Relaxed surfaces of Ag4TeO5 (C2/c)

Miller indices refer to the conventional cell with roughly a = 16.0 Å, b = 6.3 Å, c = 11.3 Å, beta = 105.1°. A slab's termination, or an adsorbate's site, needn't be the most stable one. Unless it was free, the lattice is the bulk crystal's, which may come from another functional.

A (100) slab (48 Ag, 60 O and 12 Te atoms), relaxed in r2SCAN+rVV10 with the first 50 atoms held:
120
Lattice="6.2126 0 0 0 11.2121 0 0 0 37.4509" pbc="T T F"
Ag 1.655 2.096 13.946
Ag 4.557 7.702 13.946
O 5.764 0.69 14.028
O 0.448 6.296 14.028
Ag 2.604 4.89 14.884
Ag 3.609 10.496 14.884
O 0.448 3.484 15.739
O 5.764 9.09 15.739
Ag 4.557 2.078 15.821
Ag 1.655 7.684 15.821
O 2.218 1.256 16.273
Ag 5.397 5.168 16.303
O 3.994 6.862 16.273
Ag 0.815 10.774 16.303
O 2.947 3.812 16.796
O 3.265 9.418 16.796
Te 1.416 2.729 17.19
Te 4.796 8.335 17.19
O 6.123 1.638 17.679
O 0.089 7.244 17.679
Ag 3.821 0.36 17.948
Ag 2.392 5.966 17.948
O 0.794 4.135 18.52
O 5.419 9.741 18.52
Ag 4.659 3.13 18.725
Ag 1.553 8.737 18.725
O 2.312 2.126 18.931
O 3.9 7.732 18.931
Ag 0.714 0.295 19.503
Ag 5.498 5.901 19.503
O 3.196 4.623 19.772
O 3.017 10.229 19.772
Te 1.69 3.532 20.261
Te 4.523 9.138 20.261
O 0.159 2.449 20.655
O 6.054 8.055 20.655
Ag 3.922 1.093 21.148
Ag 2.291 6.699 21.148
O 0.888 5.005 21.178
O 5.325 10.611 21.178
Ag 4.762 4.183 21.63
Ag 1.451 9.789 21.63
O 2.658 2.777 21.712
O 3.555 8.383 21.712
Ag 0.502 1.371 22.567
Ag 5.71 6.977 22.567
O 3.555 5.571 23.423
O 2.658 11.177 23.423
Ag 1.451 4.165 23.505
Ag 4.762 9.771 23.505
Ag 2.402 9.185 7.975
O 3.148 1.323 8.158
O 3.139 6.988 8.182
Ag 1.237 0.405 8.252
Ag 5.017 5.906 8.289
O 5.548 10.687 8.358
O 0.811 5.082 8.463
Ag 1.956 3.127 8.831
O 0.704 7.782 8.945
O 5.734 2.061 9.015
Ag 4.871 8.579 9.286
Te 4.489 0.701 9.37
Te 1.844 6.346 9.436
O 3.348 10.429 9.868
O 3.071 4.985 9.989
Ag 5.353 3.939 10.238
Ag 1.093 9.724 10.499
O 3.709 1.88 10.859
O 2.539 7.582 10.927
Ag 1.543 1.167 11.14
O 5.567 0.183 11.158
O 0.714 5.841 11.15
Ag 4.657 6.425 11.312
Ag 2.201 3.817 11.828
Ag 4.055 9.386 11.872
O 6.138 2.679 12.121
O 0.067 8.305 12.119
Te 4.76 1.407 12.554
Te 1.453 7.058 12.578
O 3.318 0.192 12.911
O 2.9 5.84 12.943
O 3.865 2.803 13.518
Ag 5.384 4.545 13.506
Ag 0.9 10.224 13.498
O 2.327 8.437 13.577
Ag 3.935 1.716 23.945
O 5.453 3.458 23.933
O 0.779 9.036 23.874
Ag 2.207 7.249 23.952
O 0.207 0.421 24.508
O 6.001 6.069 24.54
Te 4.559 4.854 24.897
Te 1.653 10.415 24.873
O 3.181 3.582 25.33
O 3.039 9.168 25.331
Ag 0.905 2.444 25.623
Ag 5.264 8.087 25.579
Ag 4.662 11.049 26.138
O 2.393 0.42 26.301
Ag 1.563 5.094 26.311
O 3.752 6.078 26.293
O 0.567 9.891 26.524
O 5.61 4.381 26.592
Ag 2.014 7.749 26.952
Ag 3.966 2.322 27.213
O 0.035 1.276 27.461
O 5.971 7.044 27.583
Te 1.262 11.127 28.015
Te 4.829 5.56 28.081
Ag 4.448 8.894 28.165
O 3.585 4.2 28.436
O 2.402 9.691 28.506
Ag 1.15 3.134 28.62
O 2.295 1.179 28.987
O 3.771 6.786 29.092
Ag 4.302 0.355 29.162
Ag 1.869 5.856 29.199
O 6.17 4.938 29.292
O 6.18 10.485 29.269
Ag 0.704 8.288 29.476

A (11-1) slab (32 Ag, 40 O and 8 Te atoms), relaxed in r2SCAN+rVV10 with the first 29 atoms held:
80
Lattice="8.5465 0 0 3.5506 11.8046 0 0 0 25.107" pbc="T T F"
Ag 10.024 8.911 10.159
O 3.937 1.211 10.833
Te 3.304 6.095 11.021
O 7.322 4.878 11.079
O 8.42 7.379 11.085
Te 5.702 0.295 11.255
Ag 4.418 9.245 11.513
O 10.728 10.903 11.466
O 10.107 5.257 11.695
O 5.749 11.013 11.71
O 2.837 7.732 11.902
O 6.47 1.847 12.039
Ag 0.313 0.905 12.053
Ag 5.093 3.528 12.199
Ag 6.287 6.883 12.228
Ag 7.512 9.421 12.505
O 4.196 5.496 12.602
O 8.532 11.551 12.951
Ag 7.781 4.138 13.077
Ag 3.144 1.157 13.268
Ag 9.193 7.059 13.268
Ag 10.605 9.98 13.459
O 1.307 2.568 13.585
O 5.643 8.622 13.934
Ag 2.327 4.698 14.031
Ag 3.552 7.235 14.308
Ag 4.746 10.59 14.337
O 8.365 0.467 14.497
Ag 5.975 1.409 14.483
O 10.672 9.494 7.484
Ag 9.252 7.909 7.719
Ag 8.911 10.734 7.9
Ag 3.214 4.733 8.053
O 3.591 0.286 8.286
Ag 1.972 2.348 8.259
Ag 3.685 8.339 8.536
Ag 4.725 2.336 8.638
O 7.884 6.307 8.606
Ag 11.706 11.039 8.944
Ag 5.839 4.849 9.129
Ag 6.845 8.178 9.176
O 5.64 9.918 9.193
O 9.214 3.992 9.352
O 6.346 0.839 9.508
O 2.015 6.383 9.473
O 1.262 0.761 9.719
Ag 7.619 2.569 9.661
Te 6.384 11.48 9.949
O 4.69 6.901 9.982
Te 8.796 5.69 10.183
O 3.749 4.36 10.265
O 8.176 10.602 10.398
Ag 2.114 2.877 11.169
O 7.105 6.41 14.484
O 8.206 8.935 14.892
O 4.285 3.067 14.969
Ag 5.477 4.936 15.044
O 7.647 3.213 15.1
Te 9.111 2.012 15.306
O 9.974 6.776 15.385
O 10.999 9.237 15.387
Te 6.566 7.969 15.502
O 2.369 1.163 15.763
O 1.63 3.531 16.192
Ag 8.394 5.21 16.217
O 5.136 6.948 16.216
Te 9.538 8.418 16.35
O 5.949 9.502 16.505
Te 3.381 2.703 16.555
Ag 7.342 11.161 16.659
Ag 11.043 11.24 16.709
O 8.533 1.476 17.039
O 7.877 7.496 16.96
O 9.183 10.073 17.205
Ag 6.456 1.892 17.288
Ag 4.062 8.801 17.287
O 4.395 1.404 17.441
Ag 2.89 5.927 17.436
O 3.893 4.092 17.644
O 10.663 7.879 17.788

A (111) slab (48 Ag, 60 O and 12 Te atoms), relaxed in r2SCAN+rVV10:
120
Lattice="8.5465 0 0 -0.4799 12.8093 0 0 0 29.6071" pbc="T T F"
O 2.252 4.653 7.056
Ag 2.621 2.714 7.726
O 2.164 7.285 7.701
O 3.423 0.817 7.963
Ag 0.63 8.863 8.04
Te 1.502 12.256 7.976
Te 1.254 5.662 8.24
O 8.206 6.679 8.237
O -0.015 10.859 8.206
O 2.737 10.925 8.508
O 0.226 4.102 8.808
Ag 3.577 8.245 8.927
Ag 4.691 11.647 8.955
Ag 5.325 1.545 9.081
O 6.496 12.733 9.344
Ag 8.449 1.83 9.385
Ag 4.473 5.719 9.497
Ag 6.623 7.641 9.525
O 1.434 0.058 9.693
O 2.156 5.668 9.91
Ag 7.434 10.956 9.93
O 5.121 9.295 10
O 4.364 3.349 10.079
Ag 7.258 4.988 10.058
Ag 1.82 10.004 10.475
Ag 1.921 3.403 10.648
O 8.204 9.055 10.745
Ag 3.086 0.778 10.895
O 6.835 2.711 11.271
Ag 0.966 6.68 11.391
Ag 6.069 0.186 11.516
O 5.681 5.249 11.493
O 3.794 11.166 11.518
O 3.267 8.381 11.834
Te 5.04 3.453 11.853
Te 4.739 9.569 11.885
O 6.493 10.699 11.99
O 0.885 1.97 12.131
O 6.132 8.201 12.344
O 4.433 1.71 12.358
Ag 0.272 12.58 12.421
O -0.019 4.523 12.545
Ag 3.61 6.369 12.474
Te 7.822 9.283 12.637
O 3.542 4.219 12.753
O 0.747 10.474 12.769
Te 7.927 2.761 12.98
O 0.172 7.682 13.135
O 7.256 1.003 13.4
Ag 6.791 6.013 13.419
Ag 2.96 11.948 13.412
O 6.129 3.544 13.566
O 4.489 9.858 13.781
Ag 2.507 2.465 14.006
Ag 1.322 5.231 14.143
Ag 2.242 8.638 14.074
Ag 5.968 11.645 14.388
O 7.337 9.611 14.452
Ag 5.402 1.549 14.804
O 0.075 2.917 14.754
Ag 5.162 7.954 14.804
O 2.183 0.181 14.853
Ag 4.356 4.262 15.22
O 2.988 6.296 15.155
Ag 8.083 7.269 15.533
Ag 0.456 10.676 15.464
Ag 8.297 0.633 15.601
O 5.835 6.049 15.826
O 4.196 12.363 16.041
O 3.549 2.095 16.207
Ag 7.365 3.959 16.195
Ag 3.534 9.894 16.188
O 1.606 8.225 16.472
Te 2.878 0.337 16.627
O 1.031 5.433 16.838
O 6.783 11.688 16.855
Te 2.503 6.624 16.97
Ag 6.715 9.538 17.133
O 1.798 11.384 17.062
O 6.372 1.388 17.249
Ag 1.506 3.327 17.186
O 4.193 7.706 17.263
O 1.373 1.128 17.477
O 3.831 5.208 17.617
Te 5.585 6.338 17.722
O 7.058 7.526 17.773
Te 5.285 12.454 17.754
Ag 4.736 2.912 18.091
O 6.531 4.741 18.089
O 4.644 10.658 18.114
Ag 0.812 9.227 18.216
O 3.97 0.387 18.336
Ag 7.719 2.32 18.712
O 2.12 6.852 18.862
Ag -0.143 12.504 18.959
Ag -0.042 5.903 19.132
Ag 3.066 10.919 19.549
O 5.961 12.558 19.529
O 5.204 6.612 19.607
Ag 2.89 4.951 19.677
O -0.378 10.239 19.698
O 0.824 3.04 19.914
Ag 3.702 8.266 20.082
Ag 5.851 10.188 20.11
Ag 2.355 1.268 20.222
O 3.829 3.174 20.263
Ag 5.479 1.553 20.526
Ag 5.634 4.26 20.652
Ag 6.748 7.662 20.68
O 1.552 11.805 20.799
O 7.588 4.982 21.099
O 1.793 5.048 21.401
O 2.119 9.228 21.37
Te 0.525 10.246 21.367
O 7.382 2.281 21.644
Te 0.276 3.651 21.631
Ag 1.148 7.044 21.568
Ag 8.183 0.383 21.881
O 8.161 8.622 21.906
O 8.073 11.254 22.551

A (511) slab (80 Ag, 100 O and 20 Te atoms), relaxed in r2SCAN+rVV10 with the first 68 atoms held:
200
Lattice="12.8183 0 0 -5.7022 16.4957 0 0 0 27.2543" pbc="T T F"
O 11.661 0.978 11.306
Ag -3.386 12.377 11.253
Ag 2.924 12.536 11.336
Ag 7.08 8.043 11.375
Ag 9.499 1.351 11.469
Ag 8.643 4.942 11.501
Ag 4.908 14.905 11.524
O 9.456 7.325 11.644
O 7.182 13.441 11.72
O 4.607 2.008 11.848
O 7.414 1.345 12.102
O 6.489 3.912 12.259
O 3.049 5.849 12.281
O 2.311 8.5 12.262
O 4.068 10.647 12.442
O 4.805 7.995 12.461
O 0.627 12.584 12.464
O -0.298 15.151 12.621
O 2.509 14.488 12.875
O -0.066 3.055 13.003
O -2.34 9.171 13.079
Ag 2.208 1.591 13.199
Ag -1.527 11.553 13.223
Ag 0.036 8.452 13.348
Ag -2.383 15.144 13.254
Ag 4.192 3.96 13.387
Ag 0.794 5.018 13.399
O -4.545 15.518 13.417
Ag 10.502 4.118 13.47
Te 3.273 7.254 13.574
O 7.866 8.392 13.62
Ag 2.053 10.652 13.627
Ag 8.462 10.652 13.627
O -3.76 12.913 13.635
Te 7.374 13.838 13.569
O 5.685 14.742 13.6
O -1.58 6.562 13.655
Te 9.549 7.466 13.685
Te 0.832 14.05 13.68
Ag 12.123 0.69 13.784
O 8.65 5.787 13.838
Ag 5.615 0.849 13.868
Ag 4.069 12.852 13.906
Ag 3.311 16.287 13.856
Ag 6.488 6.16 14
Ag 5.632 9.751 14.032
Ag 7.599 3.218 14.055
O 6.445 12.134 14.175
O 9.873 1.754 14.252
O 1.596 6.816 14.38
O 4.403 6.154 14.634
O 3.478 8.72 14.791
O 0.038 10.658 14.812
O -0.7 13.309 14.794
O 3.318 0.897 14.995
O 1.794 12.804 14.992
O 1.056 15.455 14.973
O 2.393 3.464 15.152
O 5.2 2.801 15.406
O 9.741 7.864 15.534
O 7.467 13.979 15.611
Ag -0.803 6.4 15.73
Ag 0.308 3.457 15.786
Ag -4.538 16.362 15.754
O 10.965 3.831 15.948
Ag 1.181 8.769 15.918
Ag -2.975 13.261 15.879
Ag 7.491 8.927 16.001
O 1.753 14.456 7.068
O 6.553 2.881 7.495
O 5.799 5.543 7.597
Ag 1.891 11.206 7.616
O 3.573 12.599 7.61
O 0.34 9.685 7.706
Ag 0.01 15.357 7.74
Ag 7.73 1.141 7.946
O 8.631 4.804 7.851
O -2.017 15.955 7.993
O 3.575 16.135 8.07
Ag 4.392 2.017 8.221
Ag 3.769 5.417 8.171
Ag -0.795 11.369 8.26
Te 3.115 14.301 8.328
O 2.306 3.238 8.401
Te 0.612 4.419 8.385
Ag -0.633 7.758 8.403
O -4.136 12.967 8.373
O 1.758 5.934 8.486
O -1.431 13.391 8.528
Ag 1.729 1.17 8.575
Te 6.933 4.388 8.569
Ag 1.973 8.521 8.55
O -4.588 15.568 8.563
Ag 9.272 6.727 8.738
Te -3.006 14.488 8.685
Ag 10.218 3.609 8.828
O -0.951 5.596 8.767
Ag -3.586 10.889 8.773
Ag 10.879 0.76 8.884
Ag 6.685 13.619 8.908
Ag 5.697 7.458 8.972
Ag 4.791 11.473 9.026
O -0.495 2.391 9.145
O -2.821 8.775 9.167
O 4.713 14.18 9.445
O 5.975 1.013 9.787
O 5.355 3.753 9.788
O 2.012 14.008 9.817
O 7.172 5.819 9.896
O 3.612 7.842 9.903
O 7.835 3.128 9.956
O 2.683 10.419 10.178
O 5.499 9.712 10.275
O 0.736 4.282 10.421
O -2.855 14.645 10.544
Ag -0.401 13.344 10.59
Ag 3.058 3.588 10.717
Ag 1.385 6.723 10.747
Ag 0.549 10.387 10.67
Ag 3.846 0.172 10.842
O -1.621 10.77 10.915
Ag -5.152 15.842 10.922
Ag 1.631 15.89 10.888
Te 6.274 2.459 11.011
O -0.811 8.185 11.018
Te -2.507 9.072 11.041
O 1.43 1.722 11.131
Te -0.249 2.655 11.113
O 10.906 3.634 11.121
Ag -1.329 5.902 11.105
Ag 5.163 5.76 11.231
Te 3.83 9.255 11.159
O 8.625 9.96 11.163
Ag 6.48 11.441 11.26
Ag -2.375 9.864 15.994
Ag -1.058 15.544 16.023
O 11.719 1.174 16.133
Te 10.056 2.154 16.141
O 8.378 3.087 16.123
O 8.299 11.344 16.091
Te 0.275 12.05 16.095
Ag 5.434 15.403 16.149
Te 3.534 2.35 16.243
Te 6.612 12.232 16.213
O 4.916 13.12 16.237
Ag 9.257 5.463 16.332
O 5.726 10.535 16.34
Ag 5.961 4.637 16.412
Ag 2.474 5.415 16.367
Ag 6.749 1.22 16.537
Ag 2.72 14.581 16.508
Ag 3.556 10.917 16.584
O 6.96 6.659 16.711
Ag 4.506 7.961 16.664
O 9.071 0.526 16.834
O -1.393 11.592 16.979
O 1.422 10.885 17.076
O 1.972 1.681 17.298
O 2.093 7.297 17.438
O 0.493 13.462 17.351
O -3.067 15.485 17.358
O 4.453 1.056 17.466
O 3.832 3.795 17.468
O -0.608 7.124 17.81
O 10.302 2.418 18.109
O 6.926 12.529 18.088
Ag -0.686 9.831 18.229
Ag -2.58 7.685 18.346
Ag -1.592 13.846 18.282
Ag -0.411 1.199 18.427
Ag -1.072 4.049 18.37
Ag 7.691 10.415 18.482
Ag 7.651 14.578 18.517
O 5.056 15.708 18.488
Te 7.111 6.817 18.57
Te 2.874 0.42 18.686
Ag 8.079 3.638 18.68
O 8.693 5.736 18.691
O 5.536 7.913 18.727
Ag 2.132 12.784 18.704
O 2.347 15.37 18.768
Te 9.195 0.39 18.87
O 7.501 1.57 18.853
Te 0.99 7.003 18.926
O 8.241 8.338 18.881
Ag 4.738 13.547 18.851
Ag 5.415 2.791 19.033
Ag 4.9 9.935 18.995
Ag 0.336 15.887 19.083
O 0.53 5.17 19.184
Ag 2.077 3.668 19.309
O 6.122 5.349 19.262
O 1.177 0.005 19.404
Ag 4.095 5.948 19.515
O 3.765 11.619 19.549
O 0.532 8.706 19.644
Ag 2.214 10.099 19.638
O -1.694 15.761 19.658
O 3.254 1.927 19.759
O 2.352 6.848 20.186

A (31-3) slab (64 Ag, 80 O and 16 Te atoms), relaxed in r2SCAN+rVV10 with the first 54 atoms held:
160
Lattice="12.2571 0 0 -3.8221 14.6472 0 0 0 26.8818" pbc="T T F"
Te 7.504 7.684 11.407
O -0.509 9.208 11.369
Ag 0.609 4.005 11.564
O -1.997 13.734 11.55
O 7.549 9.544 11.799
Ag 9.26 4.74 11.866
Ag -0.002 0.837 11.95
Ag 4.215 8.16 11.95
Ag -0.829 11.581 12.035
O 0.882 6.777 12.102
Ag 7.822 12.315 12.336
O 10.428 2.587 12.35
O 8.939 7.112 12.532
Te 0.927 8.636 12.494
Te 8.758 1.432 12.625
O 6.038 14.512 12.61
O 7.735 3.06 12.656
Ag 5.935 4.992 12.84
O 6.238 7.376 12.821
O 4.007 10.632 12.933
Ag 4.762 12.722 12.937
Ag 2.483 5.638 13.044
Ag -2.43 9.446 12.982
Ag 5.454 2.212 13.08
O 1.234 10.575 13.079
O 3.711 0.371 13.17
O 7.242 0.421 13.162
O 0.288 3.973 13.719
O 3.819 4.022 13.712
Ag 2.076 2.182 13.802
O 2.473 8.465 13.803
Ag 1.225 13.403 13.838
Ag -1.054 6.319 13.945
O -0.3 8.409 13.948
Ag 6.138 9.595 13.9
Ag -2.227 14.049 14.042
O -2.531 11.665 14.061
O -0.205 1.334 14.225
Te 11.028 2.961 14.257
O 9.927 4.529 14.271
O 7.025 11.928 14.35
Te 2.781 10.404 14.388
O 9.359 1.807 14.532
Ag 8.142 6.725 14.546
Ag 4.537 7.46 14.847
O 2.825 12.264 14.78
Ag 7.532 3.557 14.931
Ag -0.508 10.88 14.931
Ag 6.704 14.301 15.016
O 8.416 9.497 15.083
Ag 6.921 0.388 15.317
O 5.705 5.307 15.331
O 4.216 9.832 15.513
Te 8.461 11.356 15.475
O 10.168 3.236 7.249
O -1.257 5.913 7.454
Ag 8.949 1.53 7.702
O 0.651 3.559 7.728
Ag 0.429 7.176 7.75
O -3.164 12.968 7.824
O 3.741 14.594 7.818
Ag 8.033 4.161 7.9
O 1.748 8.712 7.923
Ag 7.286 11.772 8.048
Te 4.293 12.66 8.042
O 6.821 6.032 8.054
Ag 2.492 4.8 8.155
Ag 8.974 6.725 8.222
O 2.624 11.854 8.229
O 5.29 10.837 8.325
Te -0.977 4.318 8.398
Ag 3.786 9.193 8.368
O 4.065 6.344 8.451
Ag 6.031 0.671 9.03
Ag 0.709 12.114 9.074
Ag 1.432 2.289 9.335
O -1.041 14.564 9.332
O 5.52 4.029 9.408
Ag 0.515 9.335 9.434
Te 5.604 5.931 9.502
Te -2.574 13.316 9.544
O -1.351 11.808 9.615
O 9.932 4.098 9.734
O 0.048 0.205 9.76
O 0.091 5.227 9.76
Ag 10.696 1.918 9.893
O 4.509 12.859 9.941
Ag 9.554 10.046 9.988
Ag 2.262 6.685 10.051
O 5.993 7.871 10.064
O 8.876 7.984 10.06
Ag 7.129 2.92 10.223
Ag 6.46 13.818 10.197
O 8.371 12.155 10.331
Ag 6.064 10.458 10.37
O 4.862 1.332 10.685
O 8.531 1.338 10.743
Ag -1.373 6.809 10.675
Ag 3.126 10.968 10.669
O 7.225 5.794 10.815
Ag 3.594 3.691 10.863
O 4.425 5.816 11.08
O 2.234 8.897 11.096
Te 3.431 0.232 11.248
O 0.666 13.286 11.228
Ag 2.849 13.753 11.221
O 2.314 1.828 11.33
O 5.216 2.566 15.552
Te 4.098 4.162 15.634
Ag 0.858 5.288 15.66
O 3.041 5.754 15.654
O 1.473 10.143 15.785
O -0.717 13.225 15.802
Ag 3.935 0.702 16.019
O 11.256 3.056 16.138
O 8.739 13.246 16.067
O 2.668 3.061 16.197
Ag 0.582 8.072 16.213
Ag 5.081 12.231 16.206
Ag 9.9 8.582 16.511
O 7.594 6.886 16.551
Ag 0.401 1.473 16.658
Ag 9.504 5.222 16.685
O 7.088 11.057 16.822
O -2.285 11.169 16.818
Ag 1.446 12.356 16.83
O -0.801 6.181 16.941
Ag 6.41 8.994 16.894
Ag 9.091 2.476 16.988
O 9.855 0.295 17.148
O 7.482 4.188 17.122
O 3.617 13.814 17.122
Te 6.282 5.724 17.337
O 5.059 7.232 17.267
Ag 3.193 9.706 17.448
Te -1.897 13.11 17.38
O 2.009 0.365 17.474
Ag 6.098 2.104 17.547
O 4.748 4.477 17.55
Ag 2.998 6.926 17.808
Ag 1.498 3.723 17.852
O -0.358 12.696 18.431
Te 8.507 0.075 18.484
Ag -0.079 9.847 18.514
O -1.582 8.204 18.557
O 1.084 7.186 18.653
Ag 6.991 12.316 18.66
Ag 1.215 14.241 18.727
Te -0.585 6.381 18.84
Ag 8.678 7.268 18.834
O -3.113 13.009 18.828
Ag 11.754 0.233 18.982
O 1.959 10.329 18.959
O -0.034 4.447 19.063
O 6.871 6.073 19.058
Ag 3.279 11.865 19.132
O 6.879 0.834 19.154
Ag 10.838 2.863 19.18
O 4.965 13.128 19.428
O 9.619 1.157 19.633

A (31-3) slab (64 Ag, 80 O and 16 Te atoms), relaxed in r2SCAN+rVV10 with the first 54 atoms held:
160
Lattice="12.2571 0 0 -3.8221 14.6472 0 0 0 26.8818" pbc="T T F"
Te 7.504 7.684 11.407
O -0.509 9.208 11.369
Ag 0.609 4.005 11.564
O -1.997 13.734 11.55
O 7.549 9.544 11.799
Ag 9.26 4.74 11.866
Ag -0.002 0.837 11.95
Ag 4.215 8.16 11.95
Ag -0.829 11.581 12.035
O 0.882 6.777 12.102
Ag 7.822 12.315 12.336
O 10.428 2.587 12.35
O 8.939 7.112 12.532
Te 0.927 8.636 12.494
Te 8.758 1.432 12.625
O 6.038 14.512 12.61
O 7.735 3.06 12.656
Ag 5.935 4.992 12.84
O 6.238 7.376 12.821
O 4.007 10.632 12.933
Ag 4.762 12.722 12.937
Ag 2.483 5.638 13.044
Ag -2.43 9.446 12.982
Ag 5.454 2.212 13.08
O 1.234 10.575 13.079
O 3.711 0.371 13.17
O 7.242 0.421 13.162
O 0.288 3.973 13.719
O 3.819 4.022 13.712
Ag 2.076 2.182 13.802
O 2.473 8.465 13.803
Ag 1.225 13.403 13.838
Ag -1.054 6.319 13.945
O -0.3 8.409 13.948
Ag 6.138 9.595 13.9
Ag -2.227 14.049 14.042
O -2.531 11.665 14.061
O -0.205 1.334 14.225
Te 11.028 2.961 14.257
O 9.927 4.529 14.271
O 7.025 11.928 14.35
Te 2.781 10.404 14.388
O 9.359 1.807 14.532
Ag 8.142 6.725 14.546
Ag 4.537 7.46 14.847
O 2.825 12.264 14.78
Ag 7.532 3.557 14.931
Ag -0.508 10.88 14.931
Ag 6.704 14.301 15.016
O 8.416 9.497 15.083
Ag 6.921 0.388 15.317
O 5.705 5.307 15.331
O 4.216 9.832 15.513
Te 8.461 11.356 15.475
O 10.122 3.254 7.239
O -1.286 5.904 7.472
Ag 8.913 1.543 7.688
O 0.611 3.531 7.737
Ag 8.021 4.18 7.846
Ag 0.414 7.154 7.771
O -3.158 12.962 7.821
O 3.715 14.604 7.806
O 1.739 8.687 7.912
Ag 7.291 11.77 8.041
Te 4.294 12.679 8.011
O 6.815 6.034 8.05
O 2.624 11.87 8.11
Ag 2.455 4.779 8.199
Ag 8.963 6.725 8.245
Ag 3.73 9.277 8.335
O 5.285 10.844 8.304
Te -1.006 4.304 8.407
O 4.058 6.302 8.462
Ag 6.009 0.661 9.03
Ag 0.756 12.153 9.066
Ag 1.417 2.268 9.339
O -1.05 14.57 9.334
O 5.545 4.014 9.409
Ag 0.489 9.356 9.415
Te 5.607 5.916 9.508
Te -2.573 13.305 9.544
O -1.332 11.813 9.61
O 0.033 0.181 9.767
O 9.933 4.034 9.755
O 0.073 5.216 9.758
Ag 10.688 1.853 9.867
O 4.456 12.845 9.921
Ag 2.298 6.742 10.036
Ag 9.606 10.037 9.973
O 5.99 7.859 10.065
O 8.874 7.999 10.056
Ag 7.161 2.907 10.188
Ag 6.439 13.75 10.229
Ag 6.07 10.442 10.341
O 8.381 12.134 10.332
O 4.854 1.335 10.685
O 8.53 1.324 10.744
Ag -1.362 6.815 10.68
Ag 3.125 10.969 10.667
O 7.238 5.793 10.81
Ag 3.599 3.677 10.862
O 4.435 5.79 11.087
O 2.232 8.91 11.098
Te 3.427 0.23 11.249
O 0.661 13.288 11.23
Ag 2.842 13.762 11.231
O 2.309 1.827 11.335
O 5.22 2.567 15.546
Te 4.103 4.163 15.632
Ag 0.866 5.278 15.651
O 3.047 5.753 15.652
O 1.476 10.13 15.784
O -0.728 13.251 15.795
Ag 3.931 0.717 16.02
O 11.257 3.069 16.138
O 8.726 13.248 16.072
O 2.675 3.059 16.197
Ag 0.582 8.071 16.215
Ag 5.069 12.225 16.202
Ag 9.895 8.599 16.54
O 7.583 6.906 16.55
Ag 0.368 1.487 16.694
Ag 9.526 5.291 16.653
O 7.091 11.041 16.826
O -2.283 11.182 16.816
Ag 1.409 12.298 16.845
Ag 6.359 9.003 16.909
Ag 9.099 2.541 17.014
O -0.749 6.196 16.96
O 9.853 0.359 17.126
O 7.497 4.213 17.115
O 3.635 13.825 17.124
Te 6.28 5.735 17.338
O 5.04 7.227 17.271
Te -1.899 13.124 17.374
O 1.985 0.379 17.473
Ag 6.113 2.126 17.543
O 4.758 4.47 17.548
Ag 3.218 9.684 17.467
Ag 2.951 6.888 17.815
Ag 1.521 3.732 17.852
O -0.35 12.739 18.42
Te 8.535 0.09 18.474
Ag -0.022 9.763 18.546
O -1.577 8.197 18.578
Ag 7.002 12.316 18.637
Ag 1.253 14.261 18.682
O 1.084 7.171 18.772
Ag 8.674 7.271 18.84
O -3.107 13.007 18.831
Te -0.586 6.362 18.87
Ag 11.765 0.214 19.035
O 1.969 10.353 18.97
O 6.918 0.863 19.145
O -0.007 4.437 19.076
O 6.865 6.079 19.061
Ag 3.293 11.887 19.111
Ag 10.874 2.85 19.194
O 4.993 13.137 19.41
O 9.665 1.14 19.643
